Relaxed point defects in GaZr6N4 (Cmcm)

Each is one defect in a periodic cell, named by the atoms that it adds and removes. Nearby atoms may have rearranged, and its site needn't be the most stable one. Unless it was free, the lattice is the bulk crystal's, which may come from another functional.

Cu in place of one Ga atom (CuGa9N40Zr60), relaxed in r2SCAN:
110
Lattice="-8.3518 -5.4978 0 0 -10.9956 0 0 -21.9912 17.1482" pbc="T T T"
Zr -6.679 -10.994 0.002
Zr -3.335 -10.995 0.008
Zr 0 -10.994 0.003
Zr -5.017 -5.497 0.008
Zr -1.673 -5.496 0.002
N -6.684 -14.966 0.662
N -5.008 -9.472 0.659
N -1.668 -9.469 0.662
N -3.344 -3.974 0.659
N 0 -3.971 0.653
Zr -5.013 -13.449 1.386
Zr -1.671 -13.446 1.393
Zr -3.339 -7.952 1.386
Zr -6.681 -7.948 1.393
Zr 0 -7.944 1.35
N -6.686 -12.031 2.069
N -3.336 -12.009 2.069
N 0 -12.011 2.064
N -5.015 -6.512 2.069
N -1.665 -6.533 2.069
Zr -6.702 -16.068 2.579
Zr -3.333 -16.087 2.563
Zr -5.019 -10.589 2.563
Zr -1.65 -10.571 2.579
Zr 0 -5.086 2.552
Ga -6.684 -20.219 4.287
Zr -5.009 -18.099 4.287
Ga -5.019 -14.729 4.287
Ga -1.668 -14.721 4.287
Zr -6.726 -12.646 4.287
Zr -3.343 -12.602 4.287
Zr 0 -12.607 4.287
Cu 0 -9.257 4.287
Ga -3.333 -9.231 4.287
Zr -1.625 -7.148 4.287
Zr -5.019 -21.584 6.011
Zr -6.702 -16.068 5.995
Zr -3.333 -16.087 6.011
Zr 0 -16.082 6.022
Zr -1.65 -10.571 5.995
N -6.686 -23.027 6.505
N -5.015 -17.507 6.505
N -1.665 -17.529 6.505
N -3.336 -12.009 6.505
N 0 -12.011 6.51
Zr -6.681 -18.943 7.181
Zr -3.339 -18.947 7.188
Zr 0 -18.94 7.224
Zr -5.013 -13.449 7.188
Zr -1.671 -13.446 7.181
N -5.008 -20.467 7.915
N -1.668 -20.464 7.912
N -6.684 -14.966 7.912
N -3.344 -14.969 7.915
N 0 -14.967 7.921
Zr -6.679 -21.99 8.572
Zr -3.335 -21.991 8.566
Zr -5.017 -16.493 8.566
Zr -1.673 -16.492 8.572
Zr 0 -10.994 8.571
N -5.01 -23.515 9.226
N -1.67 -23.517 9.221
N -6.681 -18.02 9.221
N -3.342 -18.017 9.226
N 0 -18.014 9.235
Zr -6.68 -25.035 9.963
Zr -3.341 -25.034 9.953
Zr -5.011 -19.537 9.953
Zr -1.672 -19.537 9.963
Zr 0 -14.034 9.954
N -5.011 -26.465 10.633
N -6.681 -20.962 10.635
N -3.341 -20.967 10.633
N 0 -20.968 10.636
N -1.671 -15.464 10.635
Zr -6.68 -27.902 11.129
Zr -5.01 -22.404 11.127
Zr -1.671 -22.404 11.129
Zr -3.342 -16.906 11.127
Zr 0 -16.902 11.129
Zr -6.678 -31.381 12.861
Ga -5.01 -29.258 12.861
Zr -5.013 -25.884 12.861
Zr -1.674 -25.883 12.861
Ga -6.681 -23.758 12.861
Ga -3.342 -23.76 12.861
Ga 0 -23.761 12.861
Zr -3.339 -20.386 12.861
Zr 0 -20.388 12.861
Ga -1.671 -18.261 12.861
Zr -6.68 -27.902 14.593
Zr -3.342 -27.902 14.595
Zr 0 -27.898 14.593
Zr -5.01 -22.404 14.595
Zr -1.671 -22.404 14.593
N -6.681 -31.958 15.087
N -3.341 -31.963 15.089
N -5.011 -26.465 15.089
N -1.671 -26.46 15.087
N 0 -20.968 15.086
Zr -5.011 -30.532 15.769
Zr -1.672 -30.533 15.76
Zr -6.68 -25.035 15.76
Zr -3.341 -25.034 15.769
Zr 0 -25.03 15.768
N -5.01 -34.511 16.497
N -6.681 -29.015 16.501
N -3.342 -29.013 16.497
N 0 -29.01 16.487
N -1.67 -23.517 16.501

Cu in place of one Zr atom (CuGa10N40Zr59), relaxed in r2SCAN:
110
Lattice="-8.3518 -5.4978 0 0 -10.9956 0 0 -21.9912 17.1482" pbc="T T T"
Zr -6.673 -11.001 0.006
Zr -3.329 -11.004 0.019
Zr -5.018 -5.506 0.019
Zr -1.674 -5.504 0.006
N -6.679 -14.995 0.679
N -8.35 -9.48 0.653
N -5.003 -9.478 0.662
N -1.669 -9.498 0.679
N -3.345 -3.98 0.662
Zr -8.35 -13.469 1.39
Zr -5.009 -13.457 1.404
Zr -1.643 -13.452 1.35
Zr -6.705 -7.954 1.35
Zr -3.339 -7.96 1.404
N -8.35 -17.503 1.88
N -6.674 -12.029 2.075
N -3.329 -12.024 2.08
N -5.018 -6.526 2.079
N -1.673 -6.531 2.075
Zr -8.349 -10.619 2.546
Zr -6.745 -16.158 2.584
Zr -3.308 -16.064 2.592
Zr -1.603 -10.66 2.584
Zr -5.039 -10.566 2.592
Ga -6.853 -20.05 4.267
Zr -4.995 -18.112 4.289
Ga -8.349 -14.705 4.284
Ga -5.026 -14.737 4.277
Ga -1.494 -14.552 4.267
Zr -6.696 -12.613 4.291
Zr -3.352 -12.615 4.29
Ga -3.322 -9.239 4.277
Zr -1.651 -7.115 4.291
Cu -8.349 -18.025 4.545
Zr -8.349 -21.593 6.011
Zr -5.037 -21.548 5.979
Zr -6.722 -16.111 6.005
Zr -3.309 -16.05 5.979
Zr -1.625 -10.614 6.005
N -6.677 -23.007 6.5
N -5.016 -17.505 6.496
N -1.67 -17.509 6.5
N -3.331 -12.008 6.496
N -8.349 -17.488 6.657
Zr -8.35 -24.447 7.184
Zr -6.699 -18.937 7.209
Zr -3.342 -18.941 7.172
Zr -5.006 -13.443 7.172
Zr -1.648 -13.44 7.209
N -8.349 -20.458 7.914
N -5.007 -20.459 7.911
N -1.671 -20.475 7.905
N -6.677 -14.977 7.904
N -3.34 -14.962 7.911
Zr -8.349 -27.459 8.632
Zr -6.677 -21.982 8.562
Zr -3.336 -21.986 8.559
Zr -5.011 -16.489 8.559
Zr -1.67 -16.485 8.563
N -8.35 -23.515 9.223
N -5.006 -23.513 9.214
N -1.67 -23.509 9.229
N -6.677 -18.011 9.229
N -3.341 -18.015 9.214
Zr -6.671 -25.028 9.947
Zr -1.677 -19.531 9.947
Zr -3.34 -25.034 9.963
Zr -8.349 -19.528 9.971
Zr -5.007 -19.536 9.963
N -5.008 -26.462 10.632
N -6.681 -20.97 10.629
N -3.339 -20.965 10.631
N -1.666 -15.472 10.629
N -8.35 -26.448 10.664
Zr -6.671 -27.898 11.142
Zr -8.349 -22.409 11.13
Zr -5.009 -22.406 11.122
Zr -1.676 -22.4 11.141
Zr -3.339 -16.908 11.122
Zr -6.667 -31.392 12.862
Ga -8.349 -29.279 12.857
Ga -5.004 -29.262 12.858
Zr -8.35 -25.869 12.858
Zr -5 -25.887 12.861
Zr -1.68 -25.894 12.862
Ga -6.668 -23.759 12.859
Ga -3.343 -23.764 12.858
Zr -3.348 -20.389 12.861
Ga -1.679 -18.261 12.859
Zr -8.349 -33.412 14.592
Zr -6.671 -27.902 14.577
Zr -3.339 -27.912 14.6
Zr -5.008 -22.414 14.6
Zr -1.677 -22.404 14.577
N -8.35 -26.45 15.045
N -6.68 -31.972 15.09
N -3.338 -31.968 15.091
N -5.01 -26.47 15.091
N -1.667 -26.474 15.09
Zr -8.349 -30.531 15.748
Zr -5.004 -30.542 15.759
Zr -1.676 -30.534 15.776
Zr -6.672 -25.037 15.777
Zr -3.344 -25.044 15.759
N -8.35 -34.523 16.498
N -5.003 -34.519 16.508
N -6.677 -29.017 16.484
N -3.344 -29.022 16.508
N -1.67 -23.52 16.484
Zr -8.35 -27.463 17.081

Cu in place of one N atom (CuGa10N39Zr60), relaxed in r2SCAN:
110
Lattice="-8.3518 -5.4978 0 0 -10.9956 0 0 -21.9912 17.1482" pbc="T T T"
Zr -6.681 -10.991 0.005
Zr -3.342 -10.996 0.007
Zr 0 -10.994 0
Zr -5.009 -5.498 0.007
Zr -1.67 -5.493 0.005
N -6.684 -14.968 0.653
N -5.011 -9.466 0.655
N -1.668 -9.47 0.653
N -3.34 -3.968 0.655
N 0 -3.971 0.654
Zr -5.01 -13.452 1.382
Zr -1.67 -13.453 1.385
Zr -6.681 -7.956 1.385
Zr -3.341 -7.954 1.382
Zr 0 -7.952 1.376
N -6.68 -12.021 2.056
N -3.339 -12.022 2.065
N 0 -12.025 2.058
N -5.013 -6.524 2.065
N -1.672 -6.523 2.056
Zr -6.684 -16.082 2.548
Zr -1.668 -10.585 2.548
Zr 0 -5.084 2.55
Zr -3.345 -16.081 2.555
Zr -5.007 -10.583 2.555
Ga -6.688 -20.227 4.283
Zr -5.012 -18.108 4.279
Ga -5.023 -14.714 4.272
Ga -1.663 -14.729 4.283
Zr -6.677 -12.588 4.272
Zr -3.34 -12.61 4.279
Zr 0 -12.611 4.271
Ga -3.328 -9.217 4.272
Ga 0 -9.212 4.276
Zr -1.675 -7.091 4.272
Zr -4.993 -21.57 5.981
Zr -6.689 -16.087 5.989
Zr -3.359 -16.072 5.981
Zr 0 -16.097 6.022
Zr -1.663 -10.59 5.989
N -6.666 -22.999 6.492
N -5.008 -17.515 6.503
N -1.686 -17.501 6.492
N -3.344 -12.017 6.503
N 0 -12.027 6.494
Zr 0 -19.022 7.018
Zr -6.686 -18.946 7.169
Zr -3.311 -18.944 7.174
Zr -5.04 -13.446 7.174
Zr -1.666 -13.448 7.169
N -1.695 -20.507 7.919
N -4.988 -20.448 7.908
N -6.656 -15.009 7.919
N -3.364 -14.95 7.908
N 0 -14.918 7.898
Zr -6.632 -21.902 8.535
Zr -1.719 -16.405 8.535
Zr -3.358 -22.014 8.554
Zr 0 -21.976 8.567
Zr -4.994 -16.516 8.554
N -4.979 -23.518 9.22
N -1.673 -23.507 9.213
N -6.679 -18.009 9.213
N -3.373 -18.02 9.22
Cu 0 -18.032 9.325
Zr 0 -14.032 9.949
Zr -6.583 -25.131 9.984
Zr -3.345 -25.029 9.968
Zr -1.768 -19.633 9.984
Zr -5.006 -19.531 9.968
N -4.975 -26.521 10.645
N -3.377 -21.023 10.645
N 0 -21.033 10.634
N -6.675 -20.913 10.654
N -1.677 -15.415 10.654
Zr -6.667 -27.939 11.145
Zr -5.075 -22.413 11.126
Zr -1.685 -22.441 11.145
Zr -3.277 -16.916 11.126
Zr 0 -16.734 11.338
Zr -6.647 -31.304 12.906
Ga -4.951 -29.227 12.867
Zr -4.991 -25.923 12.87
Zr -1.705 -25.806 12.906
Ga -6.677 -23.816 12.891
Ga -3.401 -23.729 12.867
Ga 0 -23.736 12.874
Zr -3.361 -20.425 12.87
Zr 0 -20.423 12.852
Ga -1.675 -18.318 12.891
Zr -6.672 -27.91 14.6
Zr -3.319 -27.896 14.614
Zr 0 -27.9 14.598
Zr -5.033 -22.398 14.614
Zr -1.679 -22.412 14.6
N -3.345 -31.966 15.099
N -6.687 -31.949 15.094
N -5.007 -26.468 15.099
N -1.665 -26.451 15.094
N 0 -20.973 15.083
Zr -5.005 -30.528 15.779
Zr -1.671 -30.537 15.765
Zr -6.681 -25.04 15.765
Zr -3.347 -25.03 15.779
Zr 0 -25.027 15.77
N -5.013 -34.514 16.497
N -6.679 -29.01 16.506
N -3.339 -29.016 16.497
N 0 -29.015 16.501
N -1.673 -23.513 16.506

One interstitial He atom (Ga6HeN24Zr36), relaxed in r2SCAN with the lattice free:
67
Lattice="0 0.029 -17.1729 5.0272 -5.531 17.1822 -5.0272 -5.531 17.1822" pbc="T T T"
N 0.003 -1.007 -10.668
Zr 0.013 -3.006 -7.23
Zr -1.671 -3.903 -4.352
Ga 0.067 -1.72 -4.397
Zr 1.674 -3.869 -4.291
He -1.671 -2.438 -2.715
N 1.69 -4.491 -2.058
N -1.671 -4.517 -2.034
Zr 0.07 -3.081 -1.3
Zr -0.008 -0.039 0.003
N -3.355 -3.997 0.674
N 0.013 -3.997 0.674
N 3.356 -3.993 0.675
Zr -1.671 -2.482 1.418
Zr 1.683 -2.482 1.41
N 0.004 -1.051 2.074
Zr -3.342 -5.117 2.574
Zr -0.001 -5.117 2.574
Zr 3.356 -5.117 2.569
Ga 1.678 -3.752 4.291
Ga -1.671 -3.747 4.292
Zr 0.004 -1.625 4.297
Zr -3.347 -5.102 6.03
Zr 0.004 -5.102 6.03
Zr 3.356 -5.1 6.03
N -1.671 -6.54 6.513
N 1.681 -6.538 6.514
Zr -1.671 -2.457 7.204
Zr 1.681 -2.461 7.201
N -3.347 -3.968 7.912
N 0.005 -3.968 7.912
N 3.356 -3.973 7.926
Zr -1.671 -5.495 8.575
Zr 1.682 -5.499 8.573
N -3.349 -7.035 9.234
N 0.006 -7.035 9.234
N 3.356 -7.024 9.246
Zr -1.671 -8.544 9.963
Zr 1.671 -8.537 9.952
N 1.69 -4.462 10.643
N -1.671 -4.444 10.64
Zr -3.341 -5.892 11.103
Zr -0.002 -5.892 11.103
Zr 3.356 -5.918 11.151
Ga 1.618 -7.251 12.785
Zr 0.01 -9.4 12.891
Ga -1.671 -7.258 12.855
Zr -3.355 -5.944 14.626
Zr 0.012 -5.944 14.626
Zr 3.356 -5.903 14.585
N -0.006 -10.022 15.124
Zr -1.671 -8.586 15.826
Zr 1.614 -8.612 15.882
N -3.344 -7.068 16.538
N 0.001 -7.068 16.538
N 3.356 -7.087 16.551
Zr -1.671 -5.573 17.208
Zr 1.692 -5.57 17.186
Zr 0.001 -8.013 18.593
N -1.671 -6.59 19.268
N 1.68 -6.582 19.256
Ga 0.006 -9.283 21.473
Zr -1.671 -7.163 21.478
Zr 1.681 -7.156 21.479
Zr 0.004 -7.992 24.383
Zr 0.002 -11.03 25.755
N -0.005 -9.993 27.825
